Relaxed point defects in Cu2SiTe2Se (Cmc21)

Each is one defect in a periodic cell, named by the atoms that it adds and removes. Nearby atoms may have rearranged, and its site needn't be the most stable one. Unless it was free, the lattice is the bulk crystal's, which may come from another functional.

One Se vacancy (Cu16Se7Si8Te16, charge -2), loosely relaxed in r2SCAN:
47
Lattice="0 -7.0228 6.6955 0 -7.0228 -6.6955 12.3274 0 0" pbc="T T T"
Se 12.326 -9.394 -4.159
Te 4.091 -9.252 -4.172
Te 8.248 -9.243 -4.17
Se 6.165 -5.9 -4.223
Te 1.964 -5.727 -4.109
Te 10.369 -5.718 -4.082
Si 6.168 -8.121 -3.387
Cu 1.873 -8.194 -3.282
Cu 10.467 -8.178 -3.273
Cu 4.216 -4.74 -3.341
Cu 8.113 -4.731 -3.336
Si 0.012 -4.326 -3.206
Se 6.156 -8.194 -0.915
Si 0.002 -3.609 -0.874
Se 6.158 -1.129 -0.879
Te 4.051 -11.844 -0.818
Te 8.279 -11.835 -0.77
Se 12.324 -11.626 -0.826
Te 4.07 -4.781 -0.782
Te 8.237 -4.776 -0.771
Te 1.857 -1.557 -0.842
Te 10.477 -1.557 -0.816
Te 1.984 -8.047 -0.749
Te 10.34 -8.028 -0.734
Cu 4.148 -9.339 -0.056
Cu 4.176 -2.308 -0.064
Cu 8.149 -2.28 -0.06
Cu 1.837 -13.037 0.034
Si 6.162 -12.964 -0.019
Si 12.322 -9.376 -0.03
Cu 8.171 -9.306 -0.033
Si 6.157 -5.957 -0.049
Cu 1.269 -5.469 0.042
Cu 10.496 -13.025 0.068
Cu 11.055 -5.444 0.065
Se 0.002 -9.283 2.35
Te 4.13 -9.3 2.522
Te 8.198 -9.292 2.534
Se 6.179 -5.88 2.459
Te 1.984 -5.707 2.55
Te 10.339 -5.713 2.579
Si 6.161 -8.086 3.306
Cu 4.229 -4.689 3.314
Cu 10.384 -8.156 3.379
Cu 1.954 -8.145 3.355
Cu 8.116 -4.671 3.371
Si 0.001 -4.42 3.439

One Te vacancy (Cu16Se8Si8Te15, charge -2), relaxed in r2SCAN:
47
Lattice="0 -7.0228 6.6955 0 -7.0228 -6.6955 12.3274 0 0" pbc="T T T"
Se 6.281 -6.005 -4.309
Se 12.261 -9.468 -4.24
Te 4.158 -9.356 -4.187
Te 8.213 -9.383 -4.22
Te 10.381 -5.833 -4.21
Si 0.525 -5.03 -4.124
Si 6.206 -8.163 -3.372
Cu 10.373 -8.241 -3.371
Cu 8.173 -4.752 -3.36
Cu 1.93 -8.747 -3.223
Cu 4.832 -4.51 -3.225
Se 0.058 -4.51 -1.152
Te 8.164 -11.689 -0.876
Te 10.279 -1.194 -0.891
Se 6.121 -1.072 -0.904
Te 10.292 -8.167 -0.826
Te 2.012 -8.131 -0.817
Se 6.127 -8.099 -0.831
Te 4.104 -4.71 -0.835
Te 8.208 -4.716 -0.802
Se 12.326 -11.622 -0.743
Te 1.942 -1.037 -0.668
Te 3.946 -11.768 -0.611
Si 6.124 -12.893 -0.084
Cu 10.554 -5.686 -0.085
Si 12.293 -2.514 -0.086
Cu 8.096 -2.24 -0.068
Cu 10.291 -12.834 -0.028
Si 12.317 -9.396 0.019
Cu 4.18 -9.268 0.02
Cu 8.091 -9.257 -0.02
Si 6.152 -5.922 0.022
Cu 1.803 -5.652 0.003
Cu 4.136 -2.247 -0.049
Cu 1.671 -12.727 0.62
Se 0.075 -9.591 2.366
Te 8.193 -9.327 2.524
Te 10.324 -5.879 2.463
Te 1.94 -5.777 2.545
Te 4.066 -9.283 2.583
Se 6.072 -5.89 2.57
Cu 10.488 -8.343 3.271
Si 6.152 -8.104 3.34
Cu 8.123 -4.813 3.273
Cu 1.832 -8.184 3.433
Si 12.232 -4.54 3.419
Cu 4.095 -4.747 3.495

One Te vacancy (Cu16Se8Si8Te15, charge -1, atomic moments summing to 0.5 μB), loosely relaxed in r2SCAN:
47
Lattice="0 -7.0228 6.6955 0 -7.0228 -6.6955 12.3274 0 0" pbc="T T T"
Se 6.301 -5.972 -4.264
Si 0.5 -5.007 -4.267
Se 12.261 -9.455 -4.241
Te 4.173 -9.358 -4.172
Te 8.21 -9.367 -4.169
Te 10.392 -5.823 -4.199
Cu 10.374 -8.23 -3.367
Si 6.199 -8.149 -3.348
Cu 8.195 -4.724 -3.328
Cu 1.938 -8.773 -3.235
Cu 4.843 -4.476 -3.194
Se 0.026 -4.519 -1.05
Se 12.278 -11.581 -0.872
Se 6.126 -8.116 -0.863
Te 10.298 -1.208 -0.859
Se 6.132 -1.081 -0.882
Te 8.135 -11.708 -0.847
Te 2.013 -8.136 -0.838
Te 10.285 -8.147 -0.821
Te 4.083 -4.695 -0.816
Te 8.204 -4.711 -0.78
Te 1.941 -1.065 -0.679
Te 3.959 -11.787 -0.613
Si 6.116 -12.922 -0.03
Cu 10.315 -12.828 -0.035
Si 12.307 -9.371 -0.019
Cu 4.176 -9.289 -0.002
Cu 8.094 -9.26 -0.024
Si 6.138 -5.903 -0.019
Cu 1.805 -5.678 0.014
Cu 10.52 -5.691 -0.015
Si 12.302 -2.508 -0.047
Cu 4.148 -2.232 -0.039
Cu 8.095 -2.239 -0.027
Cu 1.629 -12.746 0.502
Se 0.065 -9.589 2.342
Te 8.2 -9.313 2.526
Se 6.089 -5.904 2.492
Te 10.301 -5.877 2.523
Te 4.088 -9.276 2.567
Te 1.978 -5.802 2.553
Cu 10.497 -8.353 3.291
Si 6.166 -8.096 3.334
Cu 8.087 -4.801 3.3
Cu 1.839 -8.218 3.422
Si 12.262 -4.577 3.358
Cu 4.134 -4.754 3.488

One Cu vacancy (Cu15Se8Si8Te16, charge -1), relaxed in r2SCAN:
47
Lattice="0 -7.0228 6.6955 0 -7.0228 -6.6955 12.3274 0 0" pbc="T T T"
Se 0.015 -9.415 -4.251
Se 6.164 -5.909 -4.251
Te 2.014 -5.767 -4.306
Te 8.2 -9.321 -4.161
Te 10.306 -5.802 -4.15
Te 4.128 -9.312 -4.139
Cu 1.927 -8.165 -3.379
Si 6.166 -8.101 -3.382
Cu 4.192 -4.771 -3.362
Si 0.049 -4.617 -3.387
Cu 10.409 -8.254 -3.349
Cu 8.094 -4.751 -3.347
Se 0.074 -11.631 -0.92
Se 6.148 -8.151 -0.899
Se 12.318 -4.643 -0.897
Se 6.173 -1.107 -0.899
Te 8.254 -11.761 -0.808
Te 2.04 -8.232 -0.824
Te 10.294 -8.228 -0.801
Te 4.12 -4.717 -0.808
Te 8.189 -4.733 -0.803
Te 2.02 -1.173 -0.782
Te 10.32 -1.22 -0.793
Te 4.092 -11.859 -0.742
Si 6.184 -12.937 -0.058
Si 0.003 -9.467 -0.053
Si 0.051 -2.447 -0.053
Cu 10.482 -12.798 -0.005
Cu 4.234 -9.389 -0.034
Cu 8.091 -9.307 -0.009
Si 6.146 -5.946 -0.028
Cu 1.924 -5.792 0.007
Cu 10.399 -5.793 0.007
Cu 4.216 -2.269 -0.004
Cu 8.103 -2.271 -0.011
Se 12.322 -9.431 2.441
Te 4.128 -9.325 2.537
Te 8.195 -9.32 2.535
Se 6.146 -5.905 2.458
Te 10.297 -5.807 2.55
Te 2.029 -5.791 2.552
Si 6.157 -8.107 3.32
Cu 8.089 -4.748 3.347
Cu 1.922 -8.257 3.362
Cu 10.404 -8.257 3.352
Cu 4.234 -4.721 3.413
Si 12.319 -4.565 3.355

One Si vacancy (Cu16Se8Si7Te16, charge -4), loosely relaxed in r2SCAN:
47
Lattice="0 -7.0228 6.6955 0 -7.0228 -6.6955 12.3274 0 0" pbc="T T T"
Se 6.137 -5.948 -4.293
Te 4.134 -9.356 -4.198
Se 12.315 -9.383 -4.186
Te 8.188 -9.348 -4.195
Te 1.9 -5.761 -4.113
Te 10.454 -5.73 -4.097
Cu 1.984 -8.174 -3.402
Si 6.155 -8.118 -3.423
Cu 10.339 -8.149 -3.405
Cu 4.125 -4.85 -3.407
Cu 8.164 -4.924 -3.447
Se 12.322 -11.592 -0.86
Te 8.212 -4.779 -0.871
Se 12.324 -4.565 -0.9
Se 6.168 -1.112 -0.915
Te 4.109 -11.759 -0.806
Te 8.218 -11.749 -0.807
Te 2.023 -8.2 -0.841
Te 10.302 -8.19 -0.828
Se 6.158 -8.116 -0.848
Te 4.107 -4.774 -0.831
Te 2 -1.228 -0.829
Te 10.331 -1.232 -0.822
Si 6.166 -12.954 -0.064
Cu 4.217 -2.317 -0.059
Cu 8.13 -2.322 -0.061
Cu 4.211 -9.29 0.005
Cu 8.113 -9.276 -0.003
Si 6.165 -5.917 -0.013
Cu 1.845 -5.752 0.04
Cu 10.47 -5.746 0.039
Si 0.004 -2.533 0.028
Cu 1.926 -12.853 0.073
Cu 10.374 -12.877 0.101
Si 12.325 -9.351 0.105
Se 0 -9.473 2.359
Te 8.222 -9.387 2.546
Se 6.166 -5.914 2.457
Te 4.087 -9.372 2.564
Te 2.023 -5.784 2.577
Te 10.303 -5.802 2.581
Cu 1.843 -8.257 3.295
Cu 10.475 -8.282 3.303
Si 6.164 -8.16 3.268
Cu 4.257 -4.741 3.355
Cu 8.089 -4.741 3.356
Si 12.323 -4.536 3.4

One Si vacancy (Cu16Se8Si7Te16, charge -2, atomic moments summing to 1.4 μB), relaxed in r2SCAN:
47
Lattice="0 -7.0228 6.6955 0 -7.0228 -6.6955 12.3274 0 0" pbc="T T T"
Se 12.317 -9.411 -4.202
Te 4.115 -9.32 -4.184
Te 8.205 -9.321 -4.184
Se 6.158 -5.915 -4.245
Te 1.922 -5.796 -4.173
Te 10.399 -5.811 -4.147
Cu 1.935 -8.19 -3.386
Cu 10.374 -8.202 -3.35
Si 6.162 -8.115 -3.394
Cu 4.132 -4.833 -3.413
Cu 8.19 -4.834 -3.423
Se 12.324 -11.6 -0.874
Se 6.155 -8.116 -0.899
Se 12.323 -4.568 -0.926
Se 6.158 -1.113 -0.904
Te 4.124 -11.741 -0.803
Te 8.207 -11.746 -0.8
Te 2.017 -8.201 -0.828
Te 10.3 -8.192 -0.794
Te 4.093 -4.761 -0.827
Te 8.224 -4.756 -0.841
Te 2.001 -1.222 -0.823
Te 10.326 -1.223 -0.81
Si 6.164 -12.957 -0.04
Cu 1.926 -12.836 0.033
Cu 4.213 -9.283 -0.004
Cu 8.1 -9.281 -0.003
Si 6.163 -5.903 -0.048
Cu 1.838 -5.757 0.024
Cu 10.485 -5.744 0.044
Si 0 -2.534 0.013
Cu 4.206 -2.31 -0.049
Cu 8.12 -2.302 -0.048
Cu 10.412 -12.847 0.055
Si 12.326 -9.375 0.106
Se 0.001 -9.56 2.383
Se 6.157 -5.919 2.454
Te 4.096 -9.345 2.554
Te 8.225 -9.332 2.55
Te 2.02 -5.816 2.561
Te 10.303 -5.818 2.579
Cu 1.816 -8.285 3.305
Cu 10.519 -8.29 3.318
Si 6.159 -8.142 3.294
Cu 4.232 -4.737 3.343
Cu 8.093 -4.745 3.348
Si 0 -4.57 3.382

One Si vacancy (Cu16Se8Si7Te16, charge -3, atomic moments summing to 0.7 μB), relaxed in r2SCAN:
47
Lattice="0 -7.0228 6.6955 0 -7.0228 -6.6955 12.3274 0 0" pbc="T T T"
Se 6.158 -5.907 -4.259
Se 12.31 -9.415 -4.205
Te 4.126 -9.338 -4.175
Te 8.186 -9.339 -4.179
Te 1.877 -5.79 -4.143
Te 10.44 -5.786 -4.128
Cu 1.941 -8.192 -3.41
Cu 10.352 -8.177 -3.391
Si 6.157 -8.111 -3.405
Cu 4.114 -4.839 -3.412
Cu 8.199 -4.843 -3.411
Se 0.002 -11.597 -0.872
Se 6.156 -8.122 -0.894
Se 12.316 -4.579 -0.917
Se 6.166 -1.116 -0.904
Te 4.117 -11.755 -0.789
Te 8.212 -11.756 -0.796
Te 2.02 -8.209 -0.848
Te 10.299 -8.206 -0.822
Te 4.101 -4.76 -0.828
Te 8.224 -4.765 -0.839
Te 2.004 -1.233 -0.839
Te 10.336 -1.234 -0.812
Si 6.165 -12.96 -0.032
Cu 4.211 -9.283 -0.004
Cu 8.104 -9.28 -0.007
Si 6.162 -5.912 -0.038
Cu 1.842 -5.765 0.016
Cu 10.48 -5.766 0.044
Si 0.008 -2.546 0.012
Cu 4.212 -2.302 -0.04
Cu 8.129 -2.301 -0.041
Cu 10.413 -12.851 0.064
Cu 1.92 -12.849 0.056
Si 0 -9.362 0.107
Se 0.006 -9.504 2.364
Te 8.218 -9.332 2.546
Se 6.159 -5.921 2.46
Te 4.098 -9.345 2.555
Te 2.023 -5.791 2.559
Te 10.302 -5.812 2.583
Cu 1.831 -8.259 3.288
Cu 10.502 -8.282 3.32
Si 6.158 -8.142 3.29
Cu 4.238 -4.738 3.36
Cu 8.089 -4.747 3.355
Si 12.324 -4.559 3.385

One Si vacancy (Cu16Se8Si7Te16, charge -1, atomic moments summing to 0.7 μB), relaxed in r2SCAN:
47
Lattice="0 -7.0228 6.6955 0 -7.0228 -6.6955 12.3274 0 0" pbc="T T T"
Se 12.302 -9.424 -4.2
Te 4.114 -9.309 -4.191
Te 8.19 -9.325 -4.167
Se 6.137 -5.897 -4.229
Te 1.88 -5.831 -4.195
Te 10.415 -5.806 -4.16
Cu 1.926 -8.211 -3.398
Cu 10.357 -8.18 -3.362
Si 6.157 -8.102 -3.37
Cu 4.082 -4.835 -3.421
Cu 8.194 -4.832 -3.406
Se 0.009 -11.605 -0.879
Se 6.152 -8.112 -0.883
Se 12.322 -4.577 -0.925
Se 6.165 -1.108 -0.888
Te 4.126 -11.729 -0.803
Te 8.212 -11.743 -0.789
Te 2.026 -8.202 -0.845
Te 10.299 -8.199 -0.8
Te 4.094 -4.748 -0.828
Te 8.228 -4.745 -0.828
Te 2.003 -1.22 -0.834
Te 10.336 -1.229 -0.812
Si 6.163 -12.951 -0.024
Cu 1.928 -12.832 0.023
Cu 10.417 -12.838 0.039
Cu 4.213 -9.281 0.001
Cu 8.097 -9.279 -0.002
Si 6.161 -5.897 -0.039
Cu 1.844 -5.766 0.011
Cu 10.485 -5.755 0.035
Si 0.009 -2.54 0.019
Cu 4.205 -2.298 -0.049
Cu 8.132 -2.287 -0.029
Si 0.014 -9.375 0.099
Se 0.03 -9.586 2.381
Se 6.157 -5.922 2.457
Te 4.095 -9.341 2.556
Te 8.237 -9.325 2.553
Te 2.026 -5.813 2.552
Te 10.3 -5.832 2.573
Cu 1.815 -8.276 3.289
Cu 10.549 -8.296 3.315
Si 6.162 -8.145 3.312
Cu 4.23 -4.73 3.337
Cu 8.096 -4.751 3.352
Si 12.322 -4.588 3.376

One interstitial Se atom (Cu16Se9Si8Te16, charge -2), loosely relaxed in r2SCAN:
49
Lattice="0 -7.0228 6.6955 0 -7.0228 -6.6955 12.3274 0 0" pbc="T T T"
Se 4.794 -7.673 -5.618
Se 12.177 -9.425 -4.281
Te 7.981 -9.259 -4.238
Te 10.339 -5.831 -4.192
Te 2.151 -5.832 -4.129
Se 6.385 -5.582 -3.986
Te 3.84 -9.703 -3.597
Si 5.88 -7.945 -3.631
Cu 10.21 -8.285 -3.434
Si 0.061 -4.674 -3.381
Cu 1.742 -8.259 -3.347
Cu 4.314 -4.581 -3.3
Cu 8.341 -4.592 -3.229
Se 6.111 -8.05 -0.965
Te 8.133 -11.736 -0.852
Se 0.009 -11.626 -0.875
Te 10.244 -8.215 -0.878
Se 12.283 -4.61 -0.895
Te 1.923 -8.167 -0.783
Te 4.105 -4.692 -0.764
Te 1.923 -1.265 -0.777
Te 10.196 -1.16 -0.845
Te 4.182 -11.711 -0.73
Te 8.236 -4.664 -0.722
Cu 8.024 -9.288 -0.164
Cu 10.344 -12.741 -0.055
Cu 4.198 -9.228 -0.088
Si 6.17 -5.923 -0.055
Si 12.18 -2.407 -0.063
Cu 7.995 -2.192 -0.085
Cu 1.96 -12.798 0.004
Si 12.262 -9.424 -0.02
Cu 10.396 -5.817 0.017
Cu 1.888 -5.738 0.032
Si 6.141 -13.007 0.196
Cu 3.663 -2.633 0.569
Te 8.361 -9.329 2.343
Te 4.15 -9.253 2.447
Se 6.202 -5.925 2.355
Se 0.029 -9.49 2.452
Te 1.96 -5.905 2.565
Te 10.287 -5.798 2.561
Si 6.326 -8.155 3.099
Cu 10.471 -8.243 3.322
Cu 8.062 -4.679 3.303
Si 12.311 -4.579 3.333
Cu 1.937 -8.345 3.388
Cu 4.227 -5.163 3.475
Se 6.336 -8.043 5.313

One interstitial Se atom (Cu16Se9Si8Te16, charge -1, atomic moments summing to 0.7 μB), loosely relaxed in r2SCAN:
49
Lattice="0 -7.0228 6.6955 0 -7.0228 -6.6955 12.3274 0 0" pbc="T T T"
Se 4.675 -7.615 -5.488
Se 12.193 -9.413 -4.277
Te 7.992 -9.249 -4.25
Te 10.347 -5.828 -4.182
Te 2.138 -5.833 -4.114
Se 6.441 -5.57 -4.035
Te 3.906 -9.735 -3.589
Si 5.943 -7.908 -3.587
Cu 10.22 -8.28 -3.426
Si 0.055 -4.659 -3.378
Cu 1.788 -8.291 -3.328
Cu 4.342 -4.605 -3.334
Cu 8.369 -4.542 -3.257
Se 6.111 -8.049 -0.969
Te 8.129 -11.747 -0.852
Se 12.318 -11.637 -0.876
Te 10.243 -8.217 -0.869
Se 12.285 -4.615 -0.901
Te 10.198 -1.165 -0.855
Te 1.925 -8.188 -0.779
Te 4.095 -4.699 -0.784
Te 1.92 -1.275 -0.785
Te 4.138 -11.758 -0.748
Te 8.23 -4.66 -0.749
Cu 8.019 -9.291 -0.156
Cu 4.192 -9.266 -0.123
Si 6.168 -5.912 -0.055
Si 12.177 -2.419 -0.056
Cu 7.976 -2.181 -0.098
Cu 1.911 -12.826 0.021
Cu 10.34 -12.763 -0.038
Si 12.255 -9.44 -0.016
Cu 1.885 -5.752 0.017
Cu 10.389 -5.811 0.013
Si 6.146 -13.053 0.131
Cu 3.743 -2.608 0.536
Te 4.18 -9.264 2.438
Te 8.354 -9.273 2.355
Se 6.204 -5.903 2.364
Se 0.039 -9.479 2.455
Te 1.935 -5.911 2.547
Te 10.278 -5.781 2.557
Si 6.321 -8.117 3.125
Cu 10.487 -8.224 3.316
Cu 8.066 -4.662 3.307
Si 12.301 -4.569 3.333
Cu 1.966 -8.349 3.377
Cu 4.201 -5.19 3.468
Se 6.233 -8.064 5.388

One interstitial Te atom (Cu16Se8Si8Te17, charge -2), loosely relaxed in r2SCAN:
49
Lattice="0 -7.0228 6.6955 0 -7.0228 -6.6955 12.3274 0 0" pbc="T T T"
Te 1.444 -7.232 -6.027
Te 4.17 -9.344 -4.204
Te 8.277 -9.346 -4.191
Se 6.176 -5.978 -4.198
Se 0.007 -9.588 -4.137
Te 10.412 -5.776 -4.107
Te 1.897 -5.201 -3.775
Cu 2.047 -7.888 -3.615
Si 6.223 -8.198 -3.399
Cu 10.471 -8.229 -3.41
Cu 8.155 -4.902 -3.347
Cu 4.377 -4.723 -3.222
Si 11.973 -4.049 -2.905
Te 2.078 -2.155 -1.372
Te 2.05 -8.148 -1.06
Te 4.244 -11.763 -0.852
Se 12.282 -11.459 -0.878
Se 6.176 -8.231 -0.936
Te 10.094 -8.162 -0.907
Se 6.175 -1.125 -0.886
Te 8.199 -4.723 -0.809
Te 10.329 -1.322 -0.787
Te 8.279 -11.855 -0.747
Te 4.198 -4.878 -0.7
Se 12.192 -4.901 -0.455
Si 12.226 -9.179 -0.244
Cu 4.136 -9.323 -0.115
Si 6.22 -13.005 0.036
Cu 8.068 -9.425 0.005
Si 6.256 -6.04 -0.019
Cu 4.348 -2.395 -0.037
Cu 8.086 -2.288 -0.011
Cu 10.541 -12.924 0.06
Cu 1.949 -5.904 0.145
Si 0.001 -2.632 0.097
Cu 10.196 -5.894 0.226
Cu 2.05 -11.8 0.39
Se 12.245 -9.218 2.023
Te 4.232 -9.363 2.445
Te 8.221 -9.452 2.536
Se 6.222 -5.929 2.451
Te 10.217 -5.935 2.739
Te 2.072 -5.816 2.686
Cu 1.933 -8.288 2.939
Si 6.243 -8.13 3.286
Cu 4.32 -4.731 3.309
Cu 10.398 -8.42 3.36
Cu 8.077 -4.713 3.415
Si 12.265 -4.696 3.435

One interstitial Te atom (Cu16Se8Si8Te17, charge -1, atomic moments summing to 0.7 μB), loosely relaxed in r2SCAN:
49
Lattice="0 -7.0228 6.6955 0 -7.0228 -6.6955 12.3274 0 0" pbc="T T T"
Te 1.434 -7.251 -6.021
Te 4.179 -9.324 -4.203
Te 8.273 -9.34 -4.186
Se 6.186 -5.973 -4.218
Se 12.304 -9.603 -4.138
Te 10.396 -5.777 -4.106
Te 1.96 -5.241 -3.77
Cu 2.058 -7.919 -3.604
Si 6.23 -8.177 -3.387
Cu 10.465 -8.234 -3.389
Cu 8.141 -4.882 -3.343
Cu 4.437 -4.683 -3.217
Si 12.051 -4.138 -2.986
Te 2.059 -2.141 -1.364
Te 2.014 -8.166 -1.032
Te 4.223 -11.747 -0.866
Se 12.28 -11.495 -0.877
Se 6.171 -8.222 -0.925
Te 10.111 -8.171 -0.885
Se 6.16 -1.117 -0.917
Te 8.26 -11.838 -0.754
Te 8.186 -4.729 -0.798
Te 10.309 -1.31 -0.762
Te 4.197 -4.877 -0.698
Se 12.152 -4.859 -0.523
Si 12.213 -9.234 -0.215
Cu 4.136 -9.309 -0.119
Cu 4.342 -2.394 -0.052
Si 6.202 -12.987 0.012
Cu 8.061 -9.415 0.002
Si 6.245 -6.043 -0.005
Cu 8.058 -2.282 -0.011
Cu 10.502 -12.906 0.059
Cu 1.913 -5.875 0.096
Si 12.308 -2.602 0.109
Cu 10.201 -5.893 0.229
Cu 2.047 -11.833 0.387
Se 12.308 -9.243 2.09
Te 4.257 -9.341 2.443
Te 8.226 -9.438 2.538
Se 6.229 -5.924 2.46
Te 2.062 -5.785 2.636
Te 10.215 -5.976 2.739
Cu 1.989 -8.244 2.969
Si 6.254 -8.118 3.295
Cu 4.311 -4.721 3.292
Cu 10.444 -8.475 3.408
Cu 8.095 -4.712 3.409
Si 12.252 -4.712 3.426

One interstitial Si atom (Cu16Se8Si9Te16, charge +2), loosely relaxed in r2SCAN:
49
Lattice="0 -7.0228 6.6955 0 -7.0228 -6.6955 12.3274 0 0" pbc="T T T"
Se 12.32 -9.466 -4.275
Se 6.168 -5.85 -4.249
Te 2.04 -5.792 -4.172
Te 10.311 -5.819 -4.171
Te 4.092 -9.256 -4.07
Te 8.227 -9.242 -4.091
Cu 4.228 -4.72 -3.381
Cu 8.127 -4.735 -3.387
Si 0.009 -4.582 -3.384
Cu 1.747 -8.175 -3.302
Cu 10.571 -8.19 -3.285
Si 6.159 -7.969 -3.257
Se 12.325 -11.646 -0.9
Te 4.047 -4.722 -0.86
Te 8.293 -4.721 -0.863
Se 0.007 -4.596 -0.917
Se 6.164 -1.055 -0.937
Te 4.118 -11.701 -0.814
Te 8.211 -11.701 -0.818
Te 2.044 -8.227 -0.805
Te 10.295 -8.227 -0.787
Se 6.168 -8.011 -0.841
Te 2.04 -1.186 -0.799
Te 10.282 -1.188 -0.802
Si 6.165 -12.884 -0.046
Cu 1.934 -12.785 -0.011
Cu 10.396 -12.792 -0.014
Si 0.004 -9.466 -0.018
Cu 4.276 -9.268 -0.008
Cu 8.067 -9.262 -0.016
Cu 1.876 -5.793 0.01
Cu 10.468 -5.796 0.012
Si 12.325 -2.417 -0.04
Cu 4.248 -2.309 0.025
Cu 8.063 -2.312 0.028
Si 6.173 -5.733 0.097
Si 6.144 -3.414 1.113
Se 0 -9.412 2.456
Te 4.106 -9.325 2.528
Te 8.229 -9.337 2.515
Se 6.177 -6.01 2.5
Te 2.055 -5.806 2.54
Te 10.282 -5.805 2.546
Si 6.174 -8.221 3.325
Cu 4.298 -4.723 3.331
Cu 8.055 -4.715 3.329
Si 0.005 -4.619 3.327
Cu 1.928 -8.247 3.358
Cu 10.398 -8.244 3.35

One interstitial Si atom (Cu16Se8Si9Te16, charge +1, atomic moments summing to 0.6 μB), loosely relaxed in r2SCAN:
49
Lattice="0 -7.0228 6.6955 0 -7.0228 -6.6955 12.3274 0 0" pbc="T T T"
Se 12.319 -9.46 -4.28
Se 6.165 -5.863 -4.235
Te 2.032 -5.804 -4.18
Te 10.312 -5.823 -4.181
Te 4.081 -9.274 -4.038
Te 8.235 -9.274 -4.042
Cu 4.221 -4.71 -3.415
Cu 8.127 -4.73 -3.407
Si 0.006 -4.587 -3.387
Cu 1.753 -8.185 -3.289
Cu 10.564 -8.192 -3.285
Si 6.156 -7.985 -3.254
Se 0.002 -11.626 -0.908
Te 4.044 -4.721 -0.897
Te 8.297 -4.725 -0.89
Se 0.007 -4.585 -0.917
Se 6.164 -1.066 -0.892
Te 4.125 -11.693 -0.812
Te 8.209 -11.692 -0.82
Te 2.046 -8.214 -0.791
Te 10.304 -8.218 -0.785
Se 6.171 -7.984 -0.838
Te 2.047 -1.18 -0.804
Te 10.276 -1.178 -0.795
Si -0.001 -2.397 -0.052
Si 6.167 -12.884 -0.043
Cu 1.933 -12.776 -0.024
Cu 10.401 -12.773 -0.028
Si 0.007 -9.447 -0.015
Cu 4.289 -9.255 -0.024
Cu 8.067 -9.25 -0.034
Cu 1.884 -5.779 0.004
Cu 10.465 -5.786 0.005
Cu 4.234 -2.33 0.05
Si 6.169 -5.693 0.12
Cu 8.088 -2.338 0.058
Si 6.151 -3.42 1.05
Se 12.323 -9.418 2.461
Te 4.108 -9.318 2.514
Te 8.225 -9.337 2.501
Se 6.168 -6.055 2.526
Te 2.054 -5.805 2.538
Te 10.278 -5.811 2.542
Cu 4.305 -4.739 3.34
Cu 8.038 -4.746 3.334
Si 0.002 -4.615 3.314
Cu 1.929 -8.251 3.353
Cu 10.394 -8.253 3.357
Si 6.173 -8.228 3.368

Se in place of one Cu atom (Cu15Se9Si8Te16, charge +1), loosely relaxed in r2SCAN:
48
Lattice="0 -7.0228 6.6955 0 -7.0228 -6.6955 12.3274 0 0" pbc="T T T"
Se 12.283 -9.385 -4.274
Se 6.17 -5.906 -4.261
Te 8.168 -9.328 -4.193
Te 10.275 -5.809 -4.205
Te 4.096 -9.295 -4.142
Te 2.093 -5.747 -3.782
Cu 10.352 -8.236 -3.393
Si 6.159 -8.102 -3.381
Cu 8.084 -4.737 -3.37
Si 12.215 -4.526 -3.356
Cu 1.884 -8.286 -3.344
Cu 4.398 -4.643 -3.252
Se 12.296 -11.566 -1.015
Te 2.063 -1.635 -0.991
Te 4.305 -11.612 -0.86
Te 10.215 -8.175 -0.859
Se 6.157 -8.141 -0.915
Se 12.233 -4.664 -0.862
Se 6.154 -1.081 -0.913
Te 8.267 -11.717 -0.831
Te 1.97 -8.227 -0.804
Te 8.169 -4.682 -0.839
Te 10.298 -1.175 -0.827
Te 4.16 -4.767 -0.731
Si 12.216 -9.432 -0.122
Si 6.281 -12.954 -0.024
Cu 10.466 -12.774 -0.041
Cu 8.074 -9.288 -0.009
Cu 4.199 -9.198 0.019
Si 6.201 -5.958 -0.016
Cu 1.886 -5.784 -0.002
Cu 10.312 -5.785 -0.004
Si 12.252 -2.475 -0.026
Cu 4.341 -2.341 0.043
Cu 8.085 -2.235 -0.036
Se 2.565 -13.234 0.404
Se 12.272 -9.418 2.361
Te 4.127 -9.288 2.543
Te 8.191 -9.312 2.522
Se 6.146 -5.889 2.455
Te 1.968 -5.779 2.543
Te 10.249 -5.817 2.518
Cu 1.86 -8.243 3.232
Cu 10.391 -8.249 3.332
Si 6.176 -8.075 3.302
Cu 4.172 -4.717 3.3
Cu 8.08 -4.739 3.333
Si 12.237 -4.548 3.305

Te in place of one Cu atom (Cu15Se8Si8Te17, charge +3), loosely relaxed in r2SCAN:
48
Lattice="0 -7.0228 6.6955 0 -7.0228 -6.6955 12.3274 0 0" pbc="T T T"
Se 12.308 -9.361 -4.291
Te 8.231 -9.332 -4.152
Se 6.196 -5.944 -4.222
Te 10.288 -5.772 -4.191
Te 4.146 -9.341 -4.118
Te 2.152 -5.824 -3.835
Cu 10.391 -8.185 -3.396
Cu 8.085 -4.728 -3.368
Si 12.27 -4.525 -3.37
Cu 1.935 -8.343 -3.32
Si 6.203 -8.134 -3.339
Cu 4.402 -4.676 -3.277
Se 11.788 -11.297 -1.168
Te 4.284 -11.719 -0.858
Se 6.185 -8.171 -0.877
Te 10.234 -8.043 -0.856
Se 12.302 -4.658 -0.883
Te 2.173 -1.56 -0.902
Se 6.219 -1.123 -0.912
Te 8.163 -11.719 -0.811
Te 2.054 -8.283 -0.796
Te 4.15 -4.776 -0.759
Te 8.138 -4.677 -0.844
Te 10.326 -1.211 -0.845
Si 12.229 -9.29 -0.088
Si 6.245 -13.037 0.036
Cu 10.361 -12.863 -0.019
Cu 4.255 -9.32 0.024
Cu 8.155 -9.268 0.003
Si 6.2 -5.98 0
Cu 1.92 -5.831 -0.027
Cu 10.312 -5.655 0.002
Si 12.285 -2.48 -0.006
Cu 8.129 -2.262 0.009
Te 1.685 -13.006 0.118
Cu 4.42 -2.366 0.068
Se 0.027 -9.403 2.397
Te 8.24 -9.318 2.532
Se 6.175 -5.911 2.453
Te 2.005 -5.782 2.533
Te 10.252 -5.837 2.516
Te 4.166 -9.311 2.556
Si 12.25 -4.539 3.219
Cu 10.453 -8.275 3.326
Cu 1.956 -8.22 3.296
Si 6.22 -8.098 3.303
Cu 4.216 -4.774 3.326
Cu 8.102 -4.748 3.344
